Relaxed structures: Fm-3m Au(111) on P3121 BaZnO2(0001)

8 cells of Au(111) on 2 of BaZnO2(0001), with [10-1] along [11-20]; the film is strained by +0.8% and +0.8% in the plane and −1.2% along its normal. The learned potential PET-MAD placed the film on the substrate, for up to three pairs of terminations. DFT then relaxed up to 6 Å on each side of the interface, with the rest of the substrate held and the rest of the film rigid, and the same atoms of each slab alone.

The interface (40 Au, 18 Ba, 36 O and 18 Zn atoms), relaxed in r2SCAN+rVV10:
112
Lattice="5.8628 0 0 0 10.1546 0 0 0 44.8" pbc="T T F"
Ba 5.31 4.642 7.081
O 0.477 2.327 7.154
Ba 1.732 0.103 7.313
O 0.627 8.069 7.693
O 3.474 3.701 8.148
Zn 1.759 3.035 8.409
Zn 4.928 8.237 8.616
O 3.646 9.53 9.001
O 0.676 4.419 9.304
Ba 4.808 1.912 9.452
Ba 1.965 6.718 9.525
O 1.623 1.456 9.725
O 4.551 6.75 9.834
Zn 5.265 5.138 10.614
Zn 2.476 10.129 10.575
O 1.669 8.636 11.457
O 4.51 3.641 11.55
Ba 1.891 3.332 11.702
Ba 4.895 8.448 11.836
O 3.77 0.65 11.971
O 0.812 5.743 12.001
Zn 4.647 2.105 12.851
Zn 1.716 7.182 12.851
O 0.509 2.146 13.69
O 3.44 7.223 13.69
Ba 2.027 0 13.968
Ba 4.959 5.077 13.968
O 3.44 2.932 14.246
O 0.509 8.009 14.246
Zn 1.716 2.972 15.085
Zn 4.647 8.05 15.085
O 0.819 4.445 15.923
O 3.75 9.522 15.923
Ba 4.849 1.756 16.202
Ba 1.918 6.833 16.202
O 1.604 1.513 16.48
O 4.535 6.591 16.48
Zn 2.43 0 17.319
Zn 5.362 5.077 17.319
O 4.535 3.564 18.157
O 1.604 8.641 18.157
Ba 1.918 3.322 18.436
Ba 4.849 8.399 18.436
O 3.75 0.632 18.714
O 0.819 5.71 18.714
Zn 4.647 2.105 19.552
Zn 1.716 7.182 19.552
O 0.509 2.146 20.391
O 3.44 7.223 20.391
Ba 2.027 0 20.669
Ba 4.959 5.077 20.669
O 3.44 2.932 20.948
O 0.509 8.009 20.948
Zn 1.716 2.968 21.784
Zn 4.648 8.052 21.781
O 3.737 9.499 22.625
O 0.808 4.393 22.683
Ba 4.862 1.738 22.861
Ba 1.931 6.805 22.859
O 1.627 1.503 23.199
O 4.559 6.573 23.155
Zn 2.444 0.027 24.119
Zn 5.307 5.156 24.179
O 4.571 3.521 24.838
O 1.693 8.58 24.821
Ba 1.895 3.431 25.025
Ba 4.937 8.492 25.056
O 3.929 0.728 25.233
O 0.951 5.777 25.287
Zn 1.891 7.172 26.142
Zn 4.586 2.18 26.206
O 3.748 6.867 26.653
Au 4.431 5.371 28.107
Au 1.649 0.546 28.175
Au 4.643 0.489 28.23
Au 0.171 2.981 28.185
Au 3.038 2.963 28.243
Au 1.45 5.498 28.284
Au 0.302 8.148 28.285
Au 3.152 8.262 28.333
Au 0.21 1.372 30.634
Au 3.148 1.362 30.622
Au 1.643 3.882 30.607
Au 4.584 3.928 30.553
Au 0.143 6.45 30.593
Au 3.099 6.418 30.551
Au 1.711 9.002 30.618
Au 4.633 8.996 30.607
Au 1.674 2.227 32.934
Au 4.605 2.227 32.934
Au 0.208 4.766 32.934
Au 3.139 4.766 32.934
Au 1.674 7.304 32.934
Au 4.605 7.304 32.934
Au 0.208 9.843 32.934
Au 3.139 9.843 32.934
Au 1.675 0.533 35.275
Au 4.606 0.533 35.275
Au 0.209 3.071 35.275
Au 3.141 3.071 35.275
Au 1.675 5.61 35.275
Au 4.606 5.61 35.275
Au 0.209 8.149 35.275
Au 3.141 8.149 35.275
Au 0.211 1.383 37.669
Au 3.143 1.383 37.669
Au 1.677 3.921 37.669
Au 4.609 3.921 37.669
Au 0.211 6.46 37.669
Au 3.143 6.46 37.669
Au 1.677 8.999 37.669
Au 4.609 8.999 37.669

The slab of P3121 BaZnO2(0001) alone (18 Ba, 36 O and 18 Zn atoms), relaxed in r2SCAN+rVV10:
72
Lattice="5.8628 0 0 0 10.1546 0 0 0 32" pbc="T T F"
Ba 5.31 4.642 6.592
O 0.477 2.327 6.665
Ba 1.732 0.103 6.824
O 0.627 8.069 7.204
O 3.474 3.701 7.659
Zn 1.759 3.035 7.92
Zn 4.928 8.237 8.127
O 3.646 9.53 8.512
O 0.676 4.419 8.815
Ba 4.808 1.912 8.963
Ba 1.965 6.718 9.036
O 1.623 1.456 9.236
O 4.551 6.75 9.345
Zn 5.265 5.138 10.125
Zn 2.476 10.129 10.086
O 1.669 8.636 10.968
O 4.51 3.641 11.061
Ba 1.891 3.332 11.213
Ba 4.895 8.448 11.347
O 3.77 0.65 11.482
O 0.812 5.743 11.512
Zn 4.647 2.105 12.362
Zn 1.716 7.182 12.362
O 0.509 2.146 13.201
O 3.44 7.223 13.201
Ba 2.027 0 13.479
Ba 4.959 5.077 13.479
O 3.44 2.932 13.758
O 0.509 8.009 13.758
Zn 1.716 2.972 14.596
Zn 4.647 8.05 14.596
O 0.819 4.445 15.434
O 3.75 9.522 15.434
Ba 4.849 1.756 15.713
Ba 1.918 6.833 15.713
O 1.604 1.513 15.991
O 4.535 6.591 15.991
Zn 2.43 0 16.83
Zn 5.362 5.077 16.83
O 4.535 3.564 17.668
O 1.604 8.641 17.668
Ba 1.918 3.322 17.947
Ba 4.849 8.399 17.947
O 3.75 0.632 18.225
O 0.819 5.71 18.225
Zn 4.647 2.105 19.064
Zn 1.716 7.182 19.064
O 0.509 2.146 19.902
O 3.44 7.223 19.902
Ba 2.027 0 20.18
Ba 4.959 5.077 20.18
O 3.44 2.932 20.459
O 0.509 8.009 20.459
Zn 4.646 8.035 21.348
Zn 1.769 2.957 21.36
Ba 4.898 1.645 22.214
O 0.852 4.348 22.206
Ba 1.869 6.699 22.248
O 3.693 9.442 22.288
O 4.619 6.467 22.541
O 1.623 1.481 22.753
Zn 2.203 10.064 23.659
Zn 4.549 5.237 24.056
O 1.223 8.526 24.249
O 4.581 3.266 24.358
Ba 1.396 3.738 24.63
Ba 4.509 8.176 24.701
O 2.855 5.872 24.757
Zn 3.993 1.839 25.195
Zn 1.418 6.931 25.259
O 3.307 0.262 25.351
O 5.813 5.83 25.416

The strained slab of Fm-3m Au(111) alone (40 Au atoms), relaxed in r2SCAN+rVV10:
40
Lattice="5.8628 0 0 0 10.1546 0 0 0 23.04" pbc="T T F"
Au 1.659 0.524 6.857
Au 4.59 0.525 6.857
Au 0.193 3.063 6.857
Au 3.125 3.064 6.857
Au 1.66 5.602 6.857
Au 4.591 5.601 6.857
Au 0.193 8.14 6.857
Au 3.125 8.141 6.857
Au 0.194 1.367 9.2
Au 3.125 1.367 9.199
Au 1.659 3.905 9.199
Au 4.591 3.905 9.2
Au 0.194 6.444 9.199
Au 3.125 6.444 9.199
Au 1.659 8.982 9.199
Au 4.591 8.983 9.199
Au 1.661 2.227 11.525
Au 4.592 2.227 11.525
Au 0.195 4.766 11.525
Au 3.126 4.766 11.525
Au 1.661 7.304 11.525
Au 4.592 7.304 11.525
Au 0.195 9.843 11.525
Au 3.126 9.843 11.525
Au 1.662 0.533 13.865
Au 4.593 0.533 13.865
Au 0.196 3.071 13.865
Au 3.128 3.071 13.865
Au 1.662 5.61 13.865
Au 4.593 5.61 13.865
Au 0.196 8.149 13.865
Au 3.128 8.149 13.865
Au 0.199 1.383 16.259
Au 3.13 1.383 16.259
Au 1.664 3.921 16.259
Au 4.596 3.921 16.259
Au 0.199 6.46 16.259
Au 3.13 6.46 16.259
Au 1.664 8.999 16.259
Au 4.596 8.999 16.259

The interface (40 Au, 18 Ba, 36 O and 18 Zn atoms), relaxed in r2SCAN+rVV10:
112
Lattice="5.8628 0 0 0 10.1546 0 0 0 44.8" pbc="T T F"
Ba 2.254 0.129 6.696
O 3.331 2.409 6.961
O 0.81 8.397 7.288
Zn 2.039 3.201 7.898
Zn 5.075 8.2 8.1
O 3.73 9.442 8.568
O 0.964 4.343 8.784
Ba 4.883 1.852 8.909
Ba 2.026 6.802 8.887
O 1.532 1.399 9.056
O 4.649 6.717 9.285
Zn 5.415 5.117 9.989
Zn 2.407 10.13 9.965
O 4.557 3.622 10.873
O 1.649 8.645 10.897
Ba 1.922 3.298 11.157
Ba 4.873 8.479 11.242
O 3.71 0.707 11.353
O 0.862 5.687 11.453
Zn 4.647 2.105 12.256
Zn 1.716 7.182 12.256
O 0.509 2.146 13.095
O 3.44 7.223 13.095
Ba 2.027 0 13.373
Ba 4.959 5.077 13.373
O 3.44 2.932 13.651
O 0.509 8.009 13.651
Zn 1.716 2.972 14.49
Zn 4.647 8.05 14.49
O 0.819 4.445 15.329
O 3.75 9.522 15.329
Ba 4.849 1.756 15.607
Ba 1.918 6.833 15.607
O 1.604 1.513 15.885
O 4.535 6.591 15.885
Zn 2.43 0 16.724
Zn 5.362 5.077 16.724
O 4.535 3.564 17.562
O 1.604 8.641 17.562
Ba 1.918 3.322 17.841
Ba 4.849 8.399 17.841
O 3.75 0.632 18.119
O 0.819 5.71 18.119
Zn 4.647 2.105 18.957
Zn 1.716 7.182 18.957
O 0.509 2.146 19.796
O 3.44 7.223 19.796
Ba 2.027 0 20.074
Ba 4.959 5.077 20.074
O 3.44 2.932 20.353
O 0.509 8.009 20.353
Zn 1.712 2.915 21.197
Zn 4.667 8.12 21.196
O 0.845 4.405 22.015
O 3.693 9.514 22.091
Ba 1.996 6.779 22.274
Ba 4.759 1.793 22.386
O 1.542 1.421 22.59
O 4.638 6.732 22.601
Zn 5.403 5.127 23.268
Zn 2.338 10.072 23.52
O 4.16 3.842 23.916
O 1.566 8.487 24.253
Ba 1.823 3.044 24.571
Ba 4.839 8.484 24.575
O 3.67 0.772 24.765
O 0.802 5.663 24.842
Zn 1.823 7.083 25.593
Ba 4.687 4.789 26.142
Zn 4.473 1.262 26.35
O 3.538 7.077 26.326
O 0.079 2.433 26.426
Au 0.618 7.426 28.469
Au 3.53 7.4 28.508
Au 2.038 9.927 28.473
Au 4.969 9.917 28.466
Au 0.615 2.348 28.552
Au 3.46 2.264 28.61
Au 2.062 4.873 28.725
Au 5.055 4.882 29.043
Au 0.583 0.572 30.921
Au 4.979 8.249 30.901
Au 2.07 8.28 30.904
Au 3.507 0.561 30.966
Au 4.952 3.027 31.038
Au 1.996 3.095 30.971
Au 0.647 5.8 31.092
Au 3.484 5.773 31.062
Au 2.052 1.47 33.332
Au 4.984 1.47 33.332
Au 0.587 4.009 33.332
Au 3.518 4.009 33.332
Au 2.052 6.548 33.332
Au 4.984 6.548 33.332
Au 0.587 9.086 33.332
Au 3.518 9.086 33.332
Au 0.588 2.315 35.672
Au 3.519 2.315 35.672
Au 2.054 4.853 35.672
Au 4.985 4.853 35.672
Au 0.588 7.392 35.672
Au 3.519 7.392 35.672
Au 2.054 9.931 35.672
Au 4.985 9.931 35.672
Au 0.59 0.626 38.066
Au 3.522 0.626 38.066
Au 2.056 3.164 38.066
Au 4.987 3.164 38.066
Au 0.59 5.703 38.066
Au 3.522 5.703 38.066
Au 2.056 8.242 38.066
Au 4.987 8.242 38.066

The slab of P3121 BaZnO2(0001) alone (18 Ba, 36 O and 18 Zn atoms), relaxed in r2SCAN+rVV10:
72
Lattice="5.8628 0 0 0 10.1546 0 0 0 33.6" pbc="T T F"
Ba 2.254 0.129 6.772
O 3.331 2.409 7.037
O 0.81 8.397 7.365
Zn 2.039 3.201 7.974
Zn 5.075 8.2 8.177
O 3.73 9.442 8.645
O 0.964 4.343 8.861
Ba 4.883 1.852 8.985
Ba 2.026 6.802 8.963
O 1.532 1.399 9.132
O 4.649 6.717 9.362
Zn 2.407 10.13 10.042
Zn 5.415 5.117 10.066
O 4.557 3.622 10.95
O 1.649 8.645 10.974
Ba 1.922 3.298 11.234
Ba 4.873 8.479 11.319
O 3.71 0.707 11.429
O 0.862 5.687 11.53
Zn 4.647 2.105 12.333
Zn 1.716 7.182 12.333
O 0.509 2.146 13.171
O 3.44 7.223 13.171
Ba 2.027 0 13.45
Ba 4.959 5.077 13.45
O 3.44 2.932 13.728
O 0.509 8.009 13.728
Zn 1.716 2.972 14.567
Zn 4.647 8.05 14.567
O 0.819 4.445 15.405
O 3.75 9.522 15.405
Ba 4.849 1.756 15.684
Ba 1.918 6.833 15.684
O 1.604 1.513 15.962
O 4.535 6.591 15.962
Zn 2.43 0 16.8
Zn 5.362 5.077 16.8
O 4.535 3.564 17.639
O 1.604 8.641 17.639
Ba 1.918 3.322 17.917
Ba 4.849 8.399 17.917
O 3.75 0.632 18.196
O 0.819 5.71 18.196
Zn 4.647 2.105 19.034
Zn 1.716 7.182 19.034
O 0.509 2.146 19.873
O 3.44 7.223 19.873
Ba 2.027 0 20.151
Ba 4.959 5.077 20.151
O 3.44 2.932 20.429
O 0.509 8.009 20.429
Zn 1.717 2.934 21.285
Zn 4.662 8.064 21.279
O 3.774 9.537 22.085
O 0.789 4.359 22.179
Ba 1.943 6.753 22.276
Ba 4.841 1.777 22.371
O 4.594 6.592 22.638
O 1.609 1.44 22.665
Zn 5.338 5.093 23.564
Zn 2.47 10.102 23.553
O 1.716 8.487 24.244
O 4.476 3.649 24.467
Ba 1.941 3.214 24.611
Ba 4.96 8.425 24.631
O 3.894 0.722 24.745
O 0.818 5.755 24.973
Zn 2.15 7.009 25.437
Zn 4.941 1.888 25.638
O 3.757 6.831 26.247
O 0.38 2.663 26.581
Ba 5.21 4.96 26.853

The interface (40 Au, 18 Ba, 36 O and 18 Zn atoms), relaxed in r2SCAN+rVV10:
112
Lattice="5.8628 0 0 0 10.1546 0 0 0 44.8" pbc="T T F"
O 5.829 4.322 6.959
Zn 1.423 3.203 7.129
O 3.321 9.894 7.053
Zn 3.98 8.304 7.186
O 2.862 4.275 7.598
Ba 4.511 1.972 7.666
Ba 1.396 6.399 7.734
O 4.568 6.869 8.007
O 1.214 1.614 8.136
Zn 4.553 4.903 8.304
Zn 2.217 0.091 8.725
O 1.621 8.682 9.635
O 4.619 3.694 9.834
O 3.691 0.719 10.096
Ba 1.882 3.459 10.121
O 0.877 5.792 10.183
Ba 4.9 8.518 10.153
Zn 4.649 2.127 11.025
Zn 1.766 7.203 11.014
O 0.509 2.146 11.916
O 3.44 7.223 11.916
Ba 2.027 0 12.195
Ba 4.959 5.077 12.195
O 3.44 2.932 12.473
O 0.509 8.009 12.473
Zn 1.716 2.972 13.312
Zn 4.647 8.05 13.312
O 0.819 4.445 14.15
O 3.75 9.522 14.15
Ba 4.849 1.756 14.429
Ba 1.918 6.833 14.429
O 1.604 1.513 14.707
O 4.535 6.591 14.707
Zn 2.43 0 15.545
Zn 5.362 5.077 15.545
O 4.535 3.564 16.384
O 1.604 8.641 16.384
Ba 1.918 3.322 16.662
Ba 4.849 8.399 16.662
O 3.75 0.632 16.941
O 0.819 5.71 16.941
Zn 4.647 2.105 17.779
Zn 1.716 7.182 17.779
O 0.509 2.146 18.618
O 3.44 7.223 18.618
Ba 2.027 0 18.896
Ba 4.959 5.077 18.896
O 3.44 2.932 19.174
O 0.509 8.009 19.174
Zn 1.716 2.972 20.013
Zn 4.647 8.05 20.013
O 0.832 4.433 20.863
O 3.727 9.476 20.913
Ba 4.884 1.689 21.051
Ba 1.887 6.869 21.21
O 4.489 6.518 21.282
O 1.666 1.526 21.432
Zn 5.239 5.026 22.195
Zn 2.45 0.007 22.301
O 4.592 3.417 23.04
Ba 2.017 3.581 23.285
O 1.601 8.711 23.254
O 0.597 5.852 23.499
Ba 4.768 8.15 23.469
O 3.71 0.598 23.82
Zn 4.938 1.885 24.27
O 3.394 6.197 24.416
Zn 1.753 7.044 24.579
O 0.615 2.34 25.129
Ba 1.705 0.064 25.459
Ba 5.189 5.015 25.503
O 0.508 7.742 25.886
Au 0.507 7.683 28.07
Au 4.906 0.132 28.33
Au 0.51 2.623 28.27
Au 3.443 2.625 28.287
Au 1.97 5.119 28.342
Au 3.432 7.69 28.338
Au 2.022 0.126 28.531
Au 4.852 5.135 28.56
Au 4.955 8.523 30.628
Au 0.505 0.929 30.735
Au 4.92 3.423 30.747
Au 1.972 3.451 30.703
Au 0.529 6.047 30.688
Au 1.962 8.513 30.693
Au 3.476 0.92 30.771
Au 3.415 6.023 30.761
Au 1.982 1.781 33.053
Au 4.914 1.781 33.053
Au 0.517 4.32 33.053
Au 3.448 4.32 33.053
Au 1.982 6.858 33.053
Au 4.914 6.858 33.053
Au 0.517 9.397 33.053
Au 3.448 9.397 33.053
Au 1.984 0.087 35.393
Au 4.915 0.087 35.393
Au 0.518 2.625 35.393
Au 3.449 2.625 35.393
Au 1.984 5.164 35.393
Au 4.915 5.164 35.393
Au 0.518 7.703 35.393
Au 3.449 7.703 35.393
Au 0.52 0.937 37.787
Au 3.451 0.937 37.787
Au 1.986 3.475 37.787
Au 4.917 3.475 37.787
Au 0.52 6.014 37.787
Au 3.451 6.014 37.787
Au 1.986 8.553 37.787
Au 4.917 8.553 37.787

The slab of P3121 BaZnO2(0001) alone (18 Ba, 36 O and 18 Zn atoms), relaxed in r2SCAN+rVV10:
72
Lattice="5.8628 0 0 0 10.1546 0 0 0 32" pbc="T T F"
O 5.829 4.322 6.596
O 3.321 9.894 6.689
Zn 1.423 3.203 6.766
Zn 3.98 8.304 6.822
O 2.862 4.275 7.235
Ba 4.511 1.972 7.303
Ba 1.396 6.399 7.371
O 4.568 6.869 7.643
O 1.214 1.614 7.773
Zn 4.553 4.903 7.941
Zn 2.217 0.091 8.361
O 1.621 8.682 9.271
O 4.619 3.694 9.471
O 3.691 0.719 9.733
Ba 1.882 3.459 9.757
O 0.877 5.792 9.82
Ba 4.9 8.518 9.79
Zn 4.649 2.127 10.662
Zn 1.766 7.203 10.65
O 0.509 2.146 11.553
O 3.44 7.223 11.553
Ba 2.027 0 11.831
Ba 4.959 5.077 11.831
O 3.44 2.932 12.11
O 0.509 8.009 12.11
Zn 1.716 2.972 12.948
Zn 4.647 8.05 12.948
O 0.819 4.445 13.787
O 3.75 9.522 13.787
Ba 4.849 1.756 14.065
Ba 1.918 6.833 14.065
O 1.604 1.513 14.344
O 4.535 6.591 14.344
Zn 2.43 0 15.182
Zn 5.362 5.077 15.182
O 4.535 3.564 16.02
O 1.604 8.641 16.02
Ba 1.918 3.322 16.299
Ba 4.849 8.399 16.299
O 3.75 0.632 16.577
O 0.819 5.71 16.577
Zn 4.647 2.105 17.416
Zn 1.716 7.182 17.416
O 0.509 2.146 18.254
O 3.44 7.223 18.254
Ba 2.027 0 18.533
Ba 4.959 5.077 18.533
O 3.44 2.932 18.811
O 0.509 8.009 18.811
Zn 1.716 2.972 19.649
Zn 4.647 8.05 19.649
O 0.807 4.411 20.504
O 3.758 9.504 20.531
Ba 4.886 1.711 20.665
Ba 1.884 6.824 20.802
O 4.501 6.514 20.949
O 1.663 1.527 21.058
Zn 2.468 0.025 21.925
Zn 5.244 5.015 21.884
O 4.556 3.392 22.668
O 1.615 8.702 22.794
Ba 1.965 3.45 22.962
Ba 4.792 8.224 23.047
O 0.656 5.738 23.188
O 3.651 0.611 23.515
Zn 4.921 1.916 23.91
Zn 1.753 7.1 24.104
O 3.461 6.393 24.311
O 0.62 2.132 24.837
Ba 1.705 10.043 25.156
O 0.449 7.819 25.344
Ba 5.305 5.459 25.381
